Relaxed structures from a DFT study of RhO2 (P42/mnm)

They can include metastable forms and reference structures, such as a clean host or a free molecule. Learned potentials proposed many of the starting structures, and made any amorphous part.

A crystal (RhO2), relaxed in rev-vdW-DF2:
{"group": "P4_2/mnm", "cell": {"a": 4.499, "c": 3.104}, "sites": [["O", "4f", 0.193, 0.807, 0.5], ["Rh", "2a", 0, 0, 0]]}
